Relaxed structures: P63/mmc Ti(0001) on Fm-3m K2Te(111)

4 cells of Ti(0001) on 1 of K2Te(111), with [2-1-10] along [10-1]; the film is strained by −1.9% and −1.9% in the plane and +1.2% along its normal. The learned potential PET-MAD placed the film on the substrate, for up to three pairs of terminations. DFT then relaxed up to 6 Å on each side of the interface, with the rest of the substrate held and the rest of the film rigid, and the same atoms of each slab alone.

The interface (K8Te4Ti20), relaxed in r2SCAN+rVV10:
32
Lattice="5.7496 0 0 -2.8748 4.9793 0 0 0 40.32" pbc="T T F"
K -0.001 3.322 6.745
Te 0 0.001 7.85
K 2.883 1.669 9.063
K 0 0 11.397
Te 2.875 1.66 12.571
K 0 3.32 13.744
K 2.875 1.66 16.091
Te 0 3.32 17.265
K 0 0 18.439
K 0.012 3.328 20.867
K 2.887 1.668 21.472
Te 0.014 0.008 21.839
Ti 0.005 1.734 24.314
Ti -1.371 4.132 24.313
Ti 1.392 4.138 24.314
Ti 2.868 1.681 24.676
Ti 0.007 0.017 26.492
Ti -1.404 2.526 26.689
Ti 1.407 2.528 26.694
Ti 0.003 4.962 26.691
Ti 0.007 1.676 29.031
Ti 2.882 1.676 29.031
Ti -1.43 4.165 29.031
Ti 1.445 4.165 29.031
Ti 0.007 0.015 31.417
Ti 2.881 0.015 31.417
Ti -1.431 2.505 31.417
Ti 1.444 2.505 31.417
Ti -0.001 1.677 33.613
Ti 2.873 1.677 33.613
Ti -1.439 4.166 33.613
Ti 1.436 4.166 33.613

The strained slab of P63/mmc Ti(0001) alone (Ti20), relaxed in r2SCAN+rVV10:
20
Lattice="5.7496 0 0 -2.8748 4.9793 0 0 0 22.4" pbc="T T F"
Ti 0.033 1.673 6.621
Ti 2.909 1.673 6.619
Ti -1.403 4.162 6.622
Ti 1.471 4.163 6.621
Ti 0.023 0.019 8.802
Ti 2.898 0.02 8.801
Ti -1.414 2.508 8.802
Ti 1.462 2.509 8.8
Ti 0.024 1.678 11.2
Ti 2.899 1.678 11.2
Ti -1.414 4.167 11.2
Ti 1.461 4.167 11.2
Ti 0.023 0.017 13.586
Ti 2.898 0.017 13.586
Ti -1.414 2.507 13.586
Ti 1.46 2.507 13.586
Ti 0.015 1.678 15.782
Ti 2.89 1.678 15.782
Ti -1.422 4.168 15.782
Ti 1.453 4.168 15.782
